Relaxed structures from a DFT study of SiH2(NEt2)2 adsorbed on bare CoSi2(111), ending in a Si-Co-Si trilayer

They can include metastable forms and reference structures, such as a clean host or a free molecule. Learned potentials proposed many of the starting structures, and made any amorphous part.

A slab (C8Co27H22N2Si55), relaxed in r2SCAN+rVV10 with the first 27 atoms held:
114
Lattice="11.2586 0 0 -5.6293 9.7502 0 0 0 32" pbc="T T F"
Si 0 0 5
Si 3.753 0 5
Si 7.506 0 5
Si -1.876 3.25 5
Si 1.876 3.25 5
Si 5.629 3.25 5
Si -3.753 6.5 5
Si 0 6.5 5
Si 3.753 6.5 5
Co 0 2.167 5.766
Co 3.753 2.167 5.766
Co 7.506 2.167 5.766
Co -1.876 5.417 5.766
Co 1.876 5.417 5.766
Co 5.629 5.417 5.766
Co -3.753 8.667 5.766
Co 0 8.667 5.766
Co 3.753 8.667 5.766
Si 1.876 1.083 6.532
Si 5.629 1.083 6.532
Si 9.382 1.083 6.532
Si 0 4.333 6.532
Si 3.753 4.333 6.532
Si 7.506 4.333 6.532
Si -1.876 7.583 6.532
Si 1.876 7.583 6.532
Si 5.629 7.583 6.532
Si 0.013 2.168 8.041
Si 3.751 2.162 8.033
Si 7.494 2.177 8.045
Si -1.875 5.412 8.044
Si 1.887 5.377 8.042
Si 5.637 5.394 8.046
Si -3.74 8.671 8.04
Si -0.024 8.69 8.041
Si 3.746 8.659 8.044
Co 1.885 1.083 8.838
Co 9.379 1.085 8.834
Co 0.012 4.321 8.837
Co -1.876 7.59 8.836
Co 1.852 7.564 8.804
Co 5.635 7.573 8.833
Co 5.622 1.113 8.873
Co 3.78 4.305 8.875
Co 7.502 4.325 8.868
Si 3.748 6.491 9.507
Si 1.868 9.742 9.51
Si 0.012 0.001 9.57
Si 3.757 0.003 9.644
Si -1.872 3.249 9.601
Si 1.887 3.242 9.644
Si -3.748 6.496 9.599
Si -0.017 6.483 9.609
Si 5.652 3.256 9.723
Si 1.893 1.082 11.123
Si 9.39 1.08 11.14
Si 0.002 4.304 11.118
Si 1.833 7.546 11.079
Si -1.888 7.584 11.117
Si 5.64 7.573 11.14
Si 5.631 1.141 11.19
Si 3.812 4.287 11.193
Si 7.512 4.325 11.173
Co 3.722 6.484 11.761
Co -5.622 9.743 11.849
Co 1.857 9.715 11.764
Co 3.768 0.017 11.943
Co 1.906 3.24 11.945
Co 9.376 3.221 11.893
Co -0.021 6.478 11.913
Co 7.488 6.494 11.891
Co 5.702 3.282 12.154
Si 3.732 8.645 12.382
Si 0.022 2.165 12.535
Si -1.885 5.403 12.53
Si 1.846 5.411 12.478
Si -0.013 8.632 12.477
Si -3.734 8.676 12.531
Si 3.757 2.161 12.627
Si 7.572 2.047 12.695
Si 5.568 5.522 12.692
Si 6.278 3.616 14.382
N 5.405 5.493 14.548
H 9.957 0.64 14.595
H 5.69 0.81 14.555
N 7.456 1.919 14.552
H 3.557 4.527 14.56
H 5.556 8.298 14.592
H 7.527 4.335 14.737
H 3.449 6.26 14.808
H 1.501 9.593 14.805
H 9.209 2.996 14.874
H 7.22 6.465 14.86
C 6.649 0.787 15.08
C 4.023 5.368 15.083
C 8.665 2.189 15.367
C 6.252 6.401 15.359
H 5.413 3.123 15.473
C 9.582 0.999 15.554
C 5.688 7.793 15.551
H 9.092 0.165 16.058
H 4.726 7.791 16.065
H 6.385 8.391 16.142
H 10.446 1.295 16.154
H 8.328 2.576 16.336
H 6.423 5.915 16.326
C 6.395 0.811 16.581
C 3.922 5.14 16.584
H 5.703 -0.001 16.815
H 2.873 4.953 16.824
H 5.939 1.743 16.911
H 4.498 4.277 16.914
H 7.302 0.648 17.162
H 4.242 6.007 17.162

A slab (C8Co27H22N2Si55), relaxed in r2SCAN+rVV10 with the first 27 atoms held:
114
Lattice="11.2586 0 0 -5.6293 9.7502 0 0 0 32" pbc="T T F"
Si 0 0 5
Si 3.753 0 5
Si 7.506 0 5
Si -1.876 3.25 5
Si 1.876 3.25 5
Si 5.629 3.25 5
Si -3.753 6.5 5
Si 0 6.5 5
Si 3.753 6.5 5
Co 0 2.167 5.766
Co 3.753 2.167 5.766
Co 7.506 2.167 5.766
Co -1.876 5.417 5.766
Co 1.876 5.417 5.766
Co 5.629 5.417 5.766
Co -3.753 8.667 5.766
Co 0 8.667 5.766
Co 3.753 8.667 5.766
Si 1.876 1.083 6.532
Si 5.629 1.083 6.532
Si 9.382 1.083 6.532
Si 0 4.333 6.532
Si 3.753 4.333 6.532
Si 7.506 4.333 6.532
Si -1.876 7.583 6.532
Si 1.876 7.583 6.532
Si 5.629 7.583 6.532
Si 0.035 2.152 8.047
Si 3.755 2.17 8.027
Si 7.486 2.153 8.049
Si 1.878 5.409 8.038
Si 5.632 5.416 8.034
Si -3.754 8.667 8.03
Si -0.004 8.668 8.042
Si 3.757 8.674 8.038
Si -1.875 5.432 8.05
Co 9.394 1.09 8.823
Co 0.006 4.326 8.825
Co 3.757 4.333 8.828
Co 7.507 4.326 8.826
Co 1.872 7.585 8.838
Co 5.629 7.586 8.826
Co 1.919 1.061 8.881
Co 5.599 1.064 8.889
Co -1.874 7.611 8.88
Si 0.007 0.002 9.622
Si 7.514 0.003 9.582
Si 1.882 3.247 9.623
Si 5.631 3.249 9.624
Si -1.871 3.252 9.621
Si 0.002 6.495 9.602
Si 3.759 6.496 9.612
Si 7.503 6.495 9.603
Si -1.868 9.739 9.728
Si 9.405 1.092 11.111
Si 0.014 4.33 11.114
Si 7.504 4.324 11.115
Si 3.765 4.367 11.099
Si 1.902 7.573 11.136
Si 5.614 7.572 11.1
Si 5.6 1.05 11.204
Si 1.92 1.062 11.183
Si -1.871 7.605 11.187
Co 0.013 0.015 11.914
Co 7.524 0.007 11.859
Co 1.888 3.24 11.909
Co 5.625 3.24 11.911
Co -1.861 3.251 11.923
Co 0.012 6.51 11.89
Co 3.761 6.504 11.915
Co 7.494 6.492 11.876
Co -1.86 9.689 12.317
Si 7.523 2.182 12.524
Si -1.879 5.408 12.518
Si 1.888 5.4 12.543
Si 3.778 8.677 12.535
Si 0.001 2.18 12.57
Si 3.756 2.272 12.565
Si 5.632 5.411 12.582
Si -3.857 8.603 12.572
Si 0.156 8.618 12.735
H 3.873 0.854 13.566
Si -1.907 8.726 14.377
H 1.904 1.213 14.515
H -2.057 7.265 14.578
H 5.682 1.068 14.691
H 2.437 7.398 14.68
N -0.025 8.722 14.693
H 7.214 0.295 15.008
H 0.06 6.653 14.953
C 6.149 0.25 15.245
C 0.431 7.533 15.479
C 2.068 0.951 15.563
C 1.933 7.43 15.647
N -2.825 9.443 15.637
H 3.712 2.343 15.806
H 6.929 7.122 15.812
H 1.067 0.794 15.98
H 2.126 3.009 16.195
H 2.168 6.498 16.165
H 2.354 8.253 16.226
C 2.748 2.115 16.269
H 5.983 8.48 16.417
H -0.065 7.569 16.453
C -4.431 7.826 16.64
C 5.919 0.437 16.736
C -3.145 8.627 16.812
H 4.868 0.328 16.997
H 6.229 1.449 17.006
H -2.315 7.943 17.012
H 2.919 1.902 17.328
H 0.876 9.491 17.335
H 6.595 7.266 17.548
H -3.215 9.285 17.687

A slab (C8Co27H22N2Si55), relaxed in r2SCAN+rVV10 with the first 27 atoms held:
114
Lattice="11.2586 0 0 -5.6293 9.7502 0 0 0 32" pbc="T T F"
Si 0 0 5
Si 3.753 0 5
Si 7.506 0 5
Si -1.876 3.25 5
Si 1.876 3.25 5
Si 5.629 3.25 5
Si -3.753 6.5 5
Si 0 6.5 5
Si 3.753 6.5 5
Co 0 2.167 5.766
Co 3.753 2.167 5.766
Co 7.506 2.167 5.766
Co -1.876 5.417 5.766
Co 1.876 5.417 5.766
Co 5.629 5.417 5.766
Co -3.753 8.667 5.766
Co 0 8.667 5.766
Co 3.753 8.667 5.766
Si 1.876 1.083 6.532
Si 5.629 1.083 6.532
Si 9.382 1.083 6.532
Si 0 4.333 6.532
Si 3.753 4.333 6.532
Si 7.506 4.333 6.532
Si -1.876 7.583 6.532
Si 1.876 7.583 6.532
Si 5.629 7.583 6.532
Si 0.018 2.166 8.046
Si 3.754 2.163 8.034
Si 7.506 2.156 8.044
Si 1.882 5.416 8.033
Si 5.625 5.415 8.038
Si -3.743 8.662 8.037
Si 0.001 8.665 8.044
Si 3.747 8.655 8.04
Si -1.866 5.424 8.055
Co 1.893 1.073 8.847
Co 5.627 1.076 8.846
Co 9.39 1.074 8.829
Co 3.754 4.328 8.828
Co 7.512 4.331 8.835
Co 1.866 7.577 8.848
Co 5.629 7.582 8.826
Co 0.012 4.341 8.852
Co -1.863 7.586 8.869
Si -1.869 3.248 9.593
Si 1.884 3.244 9.639
Si 5.628 3.245 9.624
Si -3.746 6.498 9.611
Si 3.752 6.497 9.624
Si -5.622 9.746 9.628
Si 1.875 9.744 9.615
Si 0.002 6.499 9.675
Si -1.862 9.745 9.67
Si 1.894 1.07 11.126
Si 5.622 1.077 11.145
Si 9.388 1.075 11.118
Si 3.772 4.325 11.101
Si 7.5 4.333 11.136
Si 1.874 7.577 11.145
Si 5.621 7.563 11.1
Si 0.008 4.34 11.151
Si -1.845 7.574 11.177
Co 1.879 3.237 11.942
Co 5.634 3.248 11.922
Co -1.873 3.255 11.88
Co -3.736 6.501 11.901
Co 3.751 6.496 11.921
Co -5.618 9.74 11.926
Co 1.878 9.742 11.909
Co -1.853 9.742 12.029
Co 0.015 6.494 12.066
Si -0.002 2.15 12.527
Si 3.772 8.664 12.54
Si 3.758 2.213 12.567
Si 7.513 2.165 12.553
Si 1.941 5.376 12.552
Si 5.625 5.423 12.557
Si -3.793 8.641 12.554
Si -1.924 5.377 12.684
Si 0.042 8.712 12.719
H -2.54 9.497 13.414
Si -0.045 6.494 14.237
H -0.275 3.912 14.742
N -1.59 5.549 14.694
H 2.138 7.873 14.685
N 0.078 8.285 14.736
H 5.135 1.174 14.808
H 7.122 4.657 14.764
H -3.093 6.986 14.837
H -1.929 3.511 15.108
H -1.908 8.812 15.101
H 1.749 9.525 15.074
H 0.903 5.896 15.213
C -1.15 4.25 15.305
C 1.462 8.492 15.283
C -2.728 6.154 15.444
C -0.943 8.955 15.583
C 7.392 5.181 15.684
C 4.95 0.687 15.768
H 6.511 5.737 16.01
H 4.072 1.158 16.213
H 5.804 0.882 16.417
H 7.625 4.437 16.445
H -2.356 6.557 16.391
H -0.984 8.444 16.55
C -0.817 4.329 16.784
C 1.625 8.159 16.755
H -0.052 5.078 16.989
H 1.297 7.144 16.984
H 2.685 8.227 17.004
H -0.425 3.361 17.101
H -1.69 4.551 17.397
H 1.087 8.851 17.403

The free adsorbate (C8H22N2Si), relaxed in r2SCAN+rVV10:
33
C8H22N2Si
Si 0.114 0.066 -1.434
H -0.902 -0.516 -2.346
H 1.266 0.727 -2.098
C -2.425 1.105 1.202
C -2.118 1.26 -0.283
N -0.699 1.333 -0.604
C 0.048 2.411 0.029
C -0.483 3.8 -0.301
H -1.922 0.229 1.615
H -2.103 1.977 1.774
H -3.5 0.989 1.358
H -2.537 0.411 -0.83
H -2.636 2.149 -0.665
H 0.079 2.285 1.121
H 1.085 2.337 -0.312
H -1.485 3.958 0.1
H -0.523 3.948 -1.382
H 0.166 4.564 0.13
C -0.282 -2.661 1.187
C 0.017 -2.469 -0.296
N 0.796 -1.278 -0.607
C 2.1 -1.175 0.037
C 3.034 -2.334 -0.287
H -0.788 -1.786 1.598
H 0.629 -2.824 1.765
H -0.924 -3.532 1.334
H 0.528 -3.363 -0.677
H -0.923 -2.402 -0.85
H 2.561 -0.242 -0.301
H 1.999 -1.086 1.128
H 3.15 -2.443 -1.367
H 4.018 -2.158 0.152
H 2.662 -3.279 0.111

A slab (C8Co27H22N2Si55), relaxed in rev-vdW-DF2 with the first 27 atoms held:
114
Lattice="11.3464 0 0 -5.6732 9.8263 0 0 0 32.2496" pbc="T T F"
Si 0 0 5.039
Si 3.782 0 5.039
Si 7.564 0 5.039
Si -1.891 3.275 5.039
Si 1.891 3.275 5.039
Si 5.673 3.275 5.039
Si -3.782 6.551 5.039
Si 0 6.551 5.039
Si 3.782 6.551 5.039
Co 0 2.184 5.811
Co 3.782 2.184 5.811
Co 7.565 2.184 5.811
Co -1.891 5.459 5.811
Co 1.891 5.459 5.811
Co 5.673 5.459 5.811
Co -3.782 8.735 5.811
Co 0 8.735 5.811
Co 3.782 8.735 5.811
Si 1.891 1.091 6.583
Si 5.673 1.091 6.583
Si 9.455 1.091 6.583
Si 0 4.367 6.583
Si 3.782 4.367 6.583
Si 7.564 4.367 6.583
Si -1.891 7.642 6.583
Si 1.891 7.642 6.583
Si 5.673 7.642 6.583
Si 0.014 2.184 8.103
Si 3.778 2.178 8.092
Si 7.552 2.194 8.108
Si 1.905 5.414 8.106
Si 5.681 5.436 8.109
Si -1.888 5.455 8.109
Si -3.77 8.74 8.102
Si 3.773 8.725 8.106
Si -0.027 8.762 8.105
Co 1.9 1.091 8.909
Co 5.663 1.127 8.948
Co 9.453 1.092 8.901
Co 0.014 4.354 8.911
Co 7.563 4.36 8.937
Co 1.861 7.619 8.872
Co 5.679 7.632 8.9
Co -1.89 7.652 8.91
Co 3.813 4.333 8.95
Si 3.776 6.541 9.587
Si 1.883 9.816 9.589
Si 0.013 0.001 9.663
Si 3.785 0.003 9.733
Si -1.885 3.271 9.684
Si 1.902 3.266 9.733
Si -3.778 6.548 9.685
Si -0.02 6.532 9.696
Si 5.7 3.283 9.815
Si 1.903 1.087 11.215
Si 9.464 1.081 11.223
Si -0.001 4.332 11.214
Si -1.91 7.643 11.214
Si 1.844 7.603 11.17
Si 5.678 7.637 11.223
Si 5.672 1.156 11.286
Si 3.847 4.315 11.289
Si 7.573 4.36 11.261
Co 3.747 6.531 11.856
Co 1.867 9.789 11.858
Co 9.443 3.24 11.994
Co -0.03 6.524 12.016
Co 7.537 6.543 11.994
Co -5.667 9.819 11.961
Co 3.796 0.019 12.05
Co 1.922 3.262 12.051
Co 5.758 3.314 12.276
Si 3.759 8.712 12.522
Si 1.855 5.454 12.609
Si -0.015 8.695 12.609
Si 0.018 2.18 12.677
Si -1.909 5.441 12.67
Si -3.768 8.741 12.676
Si 7.638 2.052 12.817
Si 3.79 2.18 12.765
Si 5.606 5.577 12.816
Si 6.33 3.644 14.516
H 10.031 0.648 14.725
H 5.744 0.81 14.667
N 7.514 1.928 14.689
H 3.583 4.559 14.665
N 5.435 5.534 14.687
H 5.588 8.355 14.733
H 7.584 4.37 14.878
H 3.466 6.301 14.927
H 1.523 9.665 14.929
H 9.272 3.017 15.004
H 7.257 6.51 15.003
C 6.706 0.789 15.207
C 4.045 5.402 15.205
C 8.727 2.202 15.503
C 6.28 6.444 15.504
H 5.462 3.147 15.617
C 9.655 1.014 15.692
C 5.715 7.842 15.698
H 9.17 0.173 16.209
H 4.743 7.841 16.212
H 10.528 1.32 16.29
H 6.416 8.44 16.3
H 8.393 2.595 16.481
H 6.453 5.954 16.479
C 6.434 0.801 16.71
C 3.918 5.159 16.708
H 2.856 4.974 16.931
H 0.07 9.8 16.935
H 5.96 1.733 17.043
H 4.488 4.283 17.041
H 7.343 0.643 17.305
H 4.235 6.025 17.304

A slab (C8Co27H22N2Si55), relaxed in vdW-DF2 with the first 27 atoms held:
114
Lattice="11.6053 0 0 -5.8027 10.0505 0 0 0 32.9856" pbc="T T F"
Si 0 0 5.154
Si 3.869 0 5.154
Si 7.737 0 5.154
Si -1.934 3.35 5.154
Si 1.934 3.35 5.154
Si 5.802 3.35 5.154
Si -3.869 6.7 5.154
Si 0 6.7 5.154
Si 3.869 6.7 5.154
Co 0 2.234 5.944
Co 3.869 2.234 5.944
Co 7.737 2.234 5.944
Co -1.934 5.584 5.944
Co 1.934 5.584 5.944
Co 5.802 5.584 5.944
Co -3.869 8.934 5.944
Co 0 8.934 5.944
Co 3.869 8.934 5.944
Si 1.934 1.116 6.733
Si 5.802 1.116 6.733
Si 9.671 1.116 6.733
Si 0 4.466 6.733
Si 3.869 4.466 6.733
Si 7.737 4.466 6.733
Si -1.934 7.817 6.733
Si 1.934 7.817 6.733
Si 5.802 7.817 6.733
Si 0.014 2.241 8.28
Si 3.86 2.225 8.265
Si 7.741 2.244 8.284
Si 1.957 5.54 8.286
Si -1.934 5.582 8.286
Si 5.806 5.563 8.274
Si -3.87 8.935 8.277
Si 3.872 8.92 8.288
Si -0.02 8.971 8.304
Co 1.94 1.115 9.106
Co 9.678 1.123 9.103
Co 3.901 4.426 9.14
Co 0.008 4.464 9.124
Co 7.734 4.459 9.13
Co -1.945 7.825 9.129
Co 1.922 7.791 9.091
Co 5.808 7.794 9.11
Co 5.805 1.177 9.207
Si 1.95 10.032 9.81
Si 3.861 0.001 9.947
Si -1.929 3.348 9.944
Si -0.014 6.696 9.932
Si 3.869 6.68 9.899
Si -5.788 10.045 9.899
Si 1.937 3.342 9.959
Si 7.731 6.696 9.964
Si 5.825 3.401 10.094
Si 1.923 1.11 11.466
Si 9.692 1.104 11.479
Si -0.011 4.426 11.498
Si 3.887 4.436 11.517
Si 7.782 4.485 11.476
Si -1.982 7.822 11.504
Si 1.921 7.79 11.467
Si 5.79 7.822 11.48
Si 5.791 1.306 11.624
Co 7.676 0.009 12.137
Co 0.002 0 12.239
Co 3.852 6.652 12.249
Co 3.896 0.06 12.302
Co 1.952 3.325 12.316
Co 9.638 3.309 12.312
Co -0.028 6.681 12.287
Co 7.668 6.662 12.355
Co 5.902 3.635 12.719
Si -0.031 8.875 12.914
Si 3.829 8.932 12.877
Si -0.001 2.239 13.021
Si -1.942 5.579 13.014
Si 1.881 5.577 12.979
Si -3.849 8.947 12.988
Si 7.783 2.136 13.134
Si 3.885 2.288 13.078
Si 5.727 6.026 13.537
Si 6.45 3.593 14.972
H 5.849 0.763 15.063
H 10.044 0.658 15.194
N 7.547 2.012 15.16
H 3.517 5.943 15.286
N 5.551 6.449 15.257
H 1.536 9.955 15.401
H 9.338 3.074 15.499
H 7.461 4.52 15.526
H 7.579 6.921 15.486
C 6.768 0.803 15.647
H -5.265 9.128 15.623
C 4.211 6.507 15.909
H 3.841 7.544 15.91
C 8.797 2.265 15.99
H 5.405 3.392 16.009
C 6.664 7.011 16.071
C 9.725 1.056 16.157
C 6.476 8.482 16.493
H 9.267 0.246 16.728
H 10.622 1.376 16.694
H 8.476 2.639 16.968
H 6.801 6.393 16.967
H -4.239 8.819 17.032
C 6.408 0.807 17.143
H 5.616 8.614 17.154
C 4.154 5.949 17.344
H -0.021 9.984 17.341
H 5.842 1.695 17.425
H 4.507 4.917 17.384
H 3.115 5.967 17.683
H 7.287 0.736 17.785
H 4.742 6.541 18.048

A slab (C8Co27H22N2Si55), relaxed in rev-vdW-DF2 with the first 27 atoms held:
114
Lattice="11.3464 0 0 -5.6732 9.8263 0 0 0 32.2496" pbc="T T F"
Si 0 0 5.039
Si 3.782 0 5.039
Si 7.564 0 5.039
Si -1.891 3.275 5.039
Si 1.891 3.275 5.039
Si 5.673 3.275 5.039
Si -3.782 6.551 5.039
Si 0 6.551 5.039
Si 3.782 6.551 5.039
Co 0 2.184 5.811
Co 3.782 2.184 5.811
Co 7.565 2.184 5.811
Co -1.891 5.459 5.811
Co 1.891 5.459 5.811
Co 5.673 5.459 5.811
Co -3.782 8.735 5.811
Co 0 8.735 5.811
Co 3.782 8.735 5.811
Si 1.891 1.091 6.583
Si 5.673 1.091 6.583
Si 9.455 1.091 6.583
Si 0 4.367 6.583
Si 3.782 4.367 6.583
Si 7.564 4.367 6.583
Si -1.891 7.642 6.583
Si 1.891 7.642 6.583
Si 5.673 7.642 6.583
Si 0.018 2.188 8.109
Si 3.782 2.181 8.096
Si 7.563 2.174 8.104
Si -1.881 5.467 8.116
Si 1.895 5.46 8.094
Si 5.669 5.458 8.1
Si -3.772 8.73 8.1
Si 0.001 8.736 8.104
Si 3.772 8.727 8.102
Co 1.908 1.082 8.923
Co 5.669 1.086 8.916
Co 9.463 1.088 8.901
Co 0.012 4.38 8.927
Co 3.782 4.363 8.899
Co 7.57 4.364 8.902
Co -1.875 7.646 8.942
Co 1.876 7.636 8.922
Co 5.671 7.644 8.896
Si 0.006 0 9.713
Si -1.883 3.276 9.695
Si 1.897 3.271 9.726
Si 5.673 3.272 9.707
Si -3.776 6.55 9.696
Si 3.779 6.55 9.707
Si 1.891 9.824 9.705
Si 0.001 6.551 9.774
Si -1.875 9.822 9.761
Si 1.914 1.079 11.226
Si 5.668 1.093 11.233
Si 9.462 1.097 11.212
Si 0.009 4.38 11.246
Si 3.804 4.361 11.193
Si 7.558 4.369 11.217
Si 1.883 7.639 11.241
Si 5.662 7.626 11.189
Si -1.86 7.637 11.271
Co 7.568 0 12.014
Co -1.888 3.294 12.005
Co 1.895 3.263 12.045
Co 5.681 3.277 12.024
Co -3.766 6.557 12
Co 3.779 6.551 12.022
Co -5.66 9.824 12.026
Co -1.856 9.819 12.141
Co 0.007 6.55 12.196
Si -0.008 2.175 12.672
Si 3.792 2.236 12.702
Si 7.576 2.189 12.702
Si 1.957 5.419 12.68
Si 5.67 5.468 12.683
Si -3.828 8.708 12.687
Si 3.803 8.741 12.669
Si -1.954 5.426 12.818
Si 0.055 8.79 12.845
H -2.554 9.553 13.538
Si -0.054 6.552 14.384
H 2.169 7.894 14.786
H 5.257 1.209 14.923
H -0.372 3.943 14.922
H 7.114 4.843 14.931
N -1.626 5.637 14.864
H -3.085 7.134 14.947
N 0.113 8.356 14.889
H 1.826 9.567 15.182
H -2.048 3.613 15.309
H -1.862 8.953 15.258
H 0.896 5.925 15.357
C 1.515 8.534 15.403
C -1.233 4.331 15.492
C -2.752 6.3 15.585
C -0.882 9.07 15.737
C 7.412 5.378 15.846
C 5.097 0.727 15.9
H 6.55 5.982 16.165
H 4.24 1.224 16.378
H 5.985 0.91 16.522
H -2.377 6.724 16.533
H 7.615 4.634 16.629
H -0.937 8.572 16.721
C 1.713 8.201 16.877
C -0.886 4.413 16.973
H 1.38 7.183 17.12
H 2.788 8.262 17.102
H -0.072 5.127 17.164
H -0.547 3.423 17.31
H 1.194 8.906 17.541
H -1.748 4.699 17.591

A slab (C8Co27H22N2Si55), relaxed in vdW-DF2 with the first 27 atoms held:
114
Lattice="11.6053 0 0 -5.8027 10.0505 0 0 0 32.9856" pbc="T T F"
Si 0 0 5.154
Si 3.869 0 5.154
Si 7.737 0 5.154
Si -1.934 3.35 5.154
Si 1.934 3.35 5.154
Si 5.802 3.35 5.154
Si -3.869 6.7 5.154
Si 0 6.7 5.154
Si 3.869 6.7 5.154
Co 0 2.234 5.944
Co 3.869 2.234 5.944
Co 7.737 2.234 5.944
Co -1.934 5.584 5.944
Co 1.934 5.584 5.944
Co 5.802 5.584 5.944
Co -3.869 8.934 5.944
Co 0 8.934 5.944
Co 3.869 8.934 5.944
Si 1.934 1.116 6.733
Si 5.802 1.116 6.733
Si 9.671 1.116 6.733
Si 0 4.466 6.733
Si 3.869 4.466 6.733
Si 7.737 4.466 6.733
Si -1.934 7.817 6.733
Si 1.934 7.817 6.733
Si 5.802 7.817 6.733
Si 0.016 2.241 8.294
Si 3.872 2.225 8.274
Si 7.736 2.224 8.28
Si -1.929 5.591 8.286
Si 1.938 5.583 8.27
Si 5.804 5.577 8.277
Si -3.854 8.921 8.279
Si -0.001 8.934 8.274
Si 3.851 8.925 8.287
Co 1.953 1.1 9.135
Co 5.801 1.107 9.12
Co 9.674 1.117 9.116
Co 0.007 4.489 9.144
Co 3.869 4.459 9.103
Co 7.747 4.461 9.107
Co 1.908 7.807 9.14
Co 5.803 7.812 9.102
Co -1.914 7.816 9.155
Si 5.807 3.344 9.942
Si 3.865 6.697 9.935
Si 1.938 3.343 9.956
Si -1.927 3.352 9.969
Si -3.86 6.694 9.957
Si -5.801 10.048 9.954
Si -1.913 10.043 10.018
Si 1.934 10.047 9.973
Si -0.004 6.702 10.068
Si 1.966 1.09 11.502
Si 5.799 1.118 11.491
Si 9.68 1.121 11.491
Si 0.009 4.49 11.525
Si 3.896 4.45 11.455
Si 7.728 4.463 11.474
Si -1.913 7.81 11.534
Si 1.915 7.805 11.521
Si 5.783 7.783 11.453
Co 1.937 3.33 12.314
Co 5.817 3.345 12.301
Co -1.929 3.371 12.335
Co -3.849 6.702 12.315
Co 3.859 6.69 12.291
Co -5.784 10.038 12.31
Co 1.94 10.049 12.336
Co -1.875 10.036 12.45
Co -0.017 6.712 12.584
Si -0.011 2.216 13.009
Si 7.753 2.24 13.049
Si 3.88 2.299 13.022
Si 1.996 5.535 12.985
Si 5.793 5.586 13.011
Si -3.934 8.894 13.039
Si 3.89 8.935 13.006
Si -2.007 5.54 13.176
Si 0.079 8.992 13.201
H -2.66 9.676 13.834
Si -0.086 6.724 14.841
H 5.316 1.189 15.442
N -1.625 5.791 15.402
H 2.186 8.159 15.352
N 0.1 8.525 15.396
H -0.409 4.061 15.461
H 7.317 5.021 15.454
H -3.095 7.291 15.47
H 0.929 6.078 15.718
H -1.898 9.12 15.671
H 1.761 9.791 15.794
H -2.071 3.775 15.896
C -1.241 4.47 16.038
C 1.494 8.745 15.96
C -2.777 6.463 16.105
C -0.955 9.242 16.199
C 5.119 0.693 16.393
C 7.621 5.546 16.361
H 6.777 6.16 16.685
H 4.232 1.157 16.832
H 5.961 0.883 17.061
H 7.816 4.807 17.14
H -2.431 6.888 17.055
H -1.062 8.754 17.175
C 1.671 8.369 17.442
C -0.85 4.551 17.524
H 1.393 7.331 17.633
H -0.014 5.235 17.683
H 2.724 8.487 17.706
H -0.54 3.559 17.861
H 1.088 9.011 18.105
H -1.682 4.872 18.153
